Relaxed surfaces of PKLi2 (Pmmn)

Miller indices refer to the conventional cell with roughly a = 4.3 Å, b = 6.5 Å, c = 6.2 Å. A slab's termination, or an adsorbate's site, needn't be the most stable one. Unless it was free, the lattice is the bulk crystal's, which may come from another functional.

A (001) slab (6 K, 12 Li and 6 P atoms), relaxed in r2SCAN:
24
Lattice="4.3171 0 0 0 6.5441 0 0 0 32.7819" pbc="T T F"
K 3.238 4.908 8.117
P 3.238 1.636 9.448
Li 1.079 0.421 9.668
Li 1.079 2.851 9.668
Li 3.238 3.612 10.924
Li 3.238 6.204 10.924
P 1.079 4.908 11.162
K 1.079 1.636 12.702
K 3.238 4.908 13.939
P 3.238 1.636 15.45
Li 1.079 0.369 15.808
Li 1.079 2.903 15.808
Li 3.238 3.641 16.974
Li 3.238 6.175 16.974
P 1.079 4.908 17.332
K 1.079 1.636 18.843
K 3.238 4.908 20.08
P 3.238 1.636 21.62
Li 1.079 0.34 21.858
Li 1.079 2.932 21.858
Li 3.238 3.693 23.114
Li 3.238 6.123 23.114
P 1.079 4.908 23.334
K 1.079 1.636 24.665

A (011) slab (6 K, 12 Li and 6 P atoms), relaxed in r2SCAN:
24
Lattice="4.3171 0 0 0 8.9727 0 0 0 27.6458" pbc="T T F"
Li 3.238 0.134 7.8
K 1.079 3.255 8.034
Li 1.079 6.425 8.887
P 1.079 8.97 8.954
Li 3.238 7.63 9.641
P 3.238 5.175 9.734
K 3.238 1.811 10.899
Li 1.079 4.697 10.905
Li 3.238 4.826 12.237
K 1.079 7.638 12.297
P 1.079 4.239 13.404
Li 1.079 1.728 13.627
Li 3.238 3.045 14.018
P 3.238 0.534 14.241
K 3.238 6.108 15.349
Li 1.079 8.919 15.409
Li 3.238 0.076 16.741
K 1.079 2.962 16.747
P 1.079 8.571 17.912
Li 1.079 6.115 18.005
P 3.238 4.775 18.692
Li 3.238 7.321 18.759
K 3.238 1.517 19.611
Li 1.079 4.639 19.845

A (101) slab (6 K, 12 Li and 6 P atoms), relaxed in r2SCAN:
24
Lattice="6.5441 0 0 0 7.5047 0 0 0 25.0545" pbc="T T F"
Li 3.374 6.204 7.917
Li 6.442 6.204 7.917
K 1.636 1.686 8.273
P 1.636 4.833 8.798
P 4.908 0.073 9.278
K 4.908 3.586 9.419
Li 0.385 6.397 10.31
Li 2.887 6.397 10.31
Li 3.61 1.109 11.275
Li 6.206 1.109 11.275
K 1.636 3.866 12.016
P 1.636 7.375 12.25
P 4.908 2.613 12.805
K 4.908 6.122 13.039
Li 0.338 1.374 13.779
Li 2.934 1.374 13.779
Li 3.657 3.591 14.745
Li 6.159 3.591 14.745
K 1.636 6.402 15.636
P 1.636 2.41 15.776
P 4.908 5.155 16.256
K 4.908 0.797 16.781
Li 0.102 3.784 17.137
Li 3.17 3.784 17.137

A (010) slab (4 K, 8 Li and 4 P atoms), relaxed in r2SCAN:
16
Lattice="4.3171 0 0 0 6.1387 0 0 0 27.916" pbc="T T F"
Li 1.079 5.316 7.861
K 1.079 2.36 9.016
P 3.238 5.239 9.034
Li 1.079 5.555 10.345
Li 3.238 0.588 11.063
P 1.079 0.958 12.33
K 3.238 3.666 12.314
Li 3.238 0.584 13.596
Li 1.079 5.555 14.32
K 1.079 2.473 15.602
P 3.238 5.18 15.586
Li 1.079 5.551 16.853
Li 3.238 0.584 17.571
P 1.079 0.9 18.882
K 3.238 3.779 18.9
Li 3.238 0.823 20.055
